Relaxed structures from a DFT study of AlH3(N(CH3)3) adsorbed on Al-terminated θ-CuAl2(001) precovered with 2.2 dmap per nm²

They can include metastable forms and reference structures, such as a clean host or a free molecule. Learned potentials proposed many of the starting structures, and made any amorphous part.

A slab (Al81C23Cu30H60N5O4), relaxed in rev-vdW-DF2 with the first 60 atoms held:
203
Lattice="13.5152 0 0 0 13.5152 0 0 0 32.5" pbc="T T F"
Al 2.275 0.068 6
Al 5.474 0.428 6
Al 13.447 2.275 6
Al 3.131 2.635 6
Al 7.681 2.771 6
Al 10.88 3.131 6
Al 5.338 4.978 6
Al 8.537 5.338 6
Al 13.087 5.474 6
Al 2.771 5.834 6
Al 10.744 7.681 6
Al 0.428 8.041 6
Al 4.978 8.177 6
Al 8.177 8.537 6
Al 2.635 10.384 6
Al 5.834 10.744 6
Al 10.384 10.88 6
Al 0.068 11.24 6
Al 8.041 13.087 6
Al 11.24 13.447 6
Cu 0 0 7.218
Cu 9.461 1.352 7.218
Cu 5.406 2.703 7.218
Cu 1.352 4.055 7.218
Cu 10.812 5.406 7.218
Cu 6.758 6.758 7.218
Cu 2.703 8.109 7.218
Cu 12.164 9.461 7.218
Cu 8.109 10.812 7.218
Cu 4.055 12.164 7.218
Al 3.987 0.924 8.435
Al 7.186 1.284 8.435
Al 11.736 1.419 8.435
Al 1.419 1.779 8.435
Al 9.393 3.627 8.435
Al 12.591 3.987 8.435
Al 3.627 4.122 8.435
Al 6.826 4.482 8.435
Al 1.284 6.33 8.435
Al 4.482 6.69 8.435
Al 9.033 6.826 8.435
Al 12.232 7.186 8.435
Al 6.69 9.033 8.435
Al 9.889 9.393 8.435
Al 0.924 9.529 8.435
Al 4.122 9.889 8.435
Al 12.096 11.736 8.435
Al 1.779 12.096 8.435
Al 6.33 12.232 8.435
Al 9.529 12.591 8.435
Cu 0 0 9.653
Cu 9.461 1.352 9.653
Cu 5.406 2.703 9.653
Cu 1.352 4.055 9.653
Cu 10.812 5.406 9.653
Cu 6.758 6.758 9.653
Cu 2.703 8.109 9.653
Cu 12.164 9.461 9.653
Cu 8.109 10.812 9.653
Cu 4.055 12.164 9.653
Al 8.514 5.269 10.718
Al 10.413 10.94 10.701
Al 2.249 0.03 10.848
Al 5.514 0.431 10.787
Al 13.459 2.255 10.81
Al 3.096 2.586 10.757
Al 7.678 2.709 10.823
Al 10.928 3.1 10.774
Al 5.308 4.985 10.773
Al 13.125 5.486 10.788
Al 2.743 5.84 10.813
Al 10.697 7.726 10.794
Al 0.457 8.024 10.776
Al 4.958 8.189 10.793
Al 8.193 8.566 10.84
Al 2.605 10.406 10.752
Al 5.795 10.703 10.75
Al 8.056 13.105 10.833
Al 11.256 13.441 10.79
Al 0.056 11.249 10.855
Cu 10.875 5.446 12.12
Cu 6.805 6.826 12.115
Cu 2.692 8.039 12.144
Cu 12.23 9.47 12.136
Cu 8.105 10.822 12.131
Cu 4.035 12.219 12.149
Cu 9.448 1.338 12.164
Cu 5.499 2.657 12.157
Cu 1.354 4.102 12.15
Cu 0.012 13.434 12.178
Al 12.462 7.152 12.835
Al 1.067 9.705 12.948
Al 6.36 12.369 12.865
Al 3.835 1.038 12.96
Al 9.395 3.71 12.952
Al 12.557 3.815 13.001
Al 3.7 4.098 12.969
Al 6.896 4.545 13.011
Al 4.558 6.612 13.021
Al 9.078 6.858 12.973
Al 6.457 9.143 12.99
Al 10.005 9.579 13.04
Al 9.801 12.495 12.975
Al 11.737 1.337 13.114
Al 1.343 1.816 13.132
Al 3.975 9.957 13.127
Al 1.844 12.191 13.401
Al 7.407 1.739 13.516
Al 1.811 6.14 13.524
Al 12.286 11.62 13.484
O 6.805 0.039 14.243
O 0.091 6.682 14.235
O 9.534 8.199 14.285
H 7.914 9.09 15.225
O 12.645 11.38 15.21
H 0.42 0.382 15.524
H 7.91 6.566 15.46
H 11.203 6.933 15.457
C 8.827 8.528 15.514
C 13.342 6.747 15.646
H 6.165 11.246 15.596
H 3.913 12.677 15.639
H 2.93 0.651 15.734
N 7.639 2.105 15.72
H 9.731 2.435 15.744
H 11.764 5.257 15.686
N 2.194 6.086 15.732
H 3.689 7.574 15.682
H 2.037 8.202 15.714
H 7.92 11.551 15.692
N 1.839 12.355 15.695
C 6.717 13.345 15.663
H 5.514 2.261 15.831
H 6.395 3.8 15.817
H 8.729 3.914 15.758
H 4.114 5.214 15.795
H 9.991 10.334 15.85
H 11.486 0.265 15.897
H 2.762 4.059 15.924
H 1.137 10.379 15.94
H 2.917 10.563 15.924
H 5.71 0.147 15.995
H 8.765 0.362 16.004
C 11.932 6.305 15.985
H 13.476 7.8 15.969
C 6.936 11.893 16.047
C 8.815 2.891 16.149
H 0.59 4.793 16.084
C 2.693 7.423 16.12
C 3.025 13.133 16.099
C 6.411 2.772 16.209
C 3.12 5.052 16.234
C 8.418 7.227 16.208
C 0.619 13.05 16.206
C 7.764 0.739 16.276
C 0.854 5.842 16.301
C 1.973 11.004 16.278
C 12.883 12.168 16.336
H 5.73 6.983 16.398
H 6.188 8.705 16.368
C 9.711 9.409 16.381
H 9.328 6.705 16.543
H 10.643 8.887 16.65
C 11.69 13.058 16.706
H 10.794 12.434 16.843
C 6.209 7.798 16.99
H 11.762 6.406 17.07
H 6.887 11.778 17.142
H 2.748 7.51 17.223
H 13.05 11.479 17.194
H 3.131 13.131 17.202
H 0.846 13.467 17.208
H 6.398 2.796 17.316
H 8.869 2.917 17.255
H 3.18 5.1 17.339
H 9.175 9.672 17.305
H 7.677 0.761 17.38
H 0.863 5.987 17.4
N 7.57 7.452 17.378
H 1.989 11.062 17.384
H 11.877 0.1 17.639
H 7.156 5.375 17.729
H 5.601 7.983 17.89
C 7.561 6.279 18.241
H 8.579 6.05 18.59
H 6.929 6.471 19.121
H 7.765 7.441 21.409
H 8.989 5.007 21.814
H 6.076 6.973 21.752
C 6.964 7.475 22.157
H 6.395 4.321 22.376
H 6.719 8.526 22.389
Al 7.834 4.798 22.917
H 9.419 7.365 23.175
N 7.405 6.764 23.381
C 8.62 7.412 23.925
H 5.431 6.309 23.981
H 8.414 8.466 24.179
H 8.288 4.265 24.366
C 6.324 6.794 24.394
H 6.084 7.835 24.671
H 8.942 6.873 24.825
H 6.65 6.242 25.284
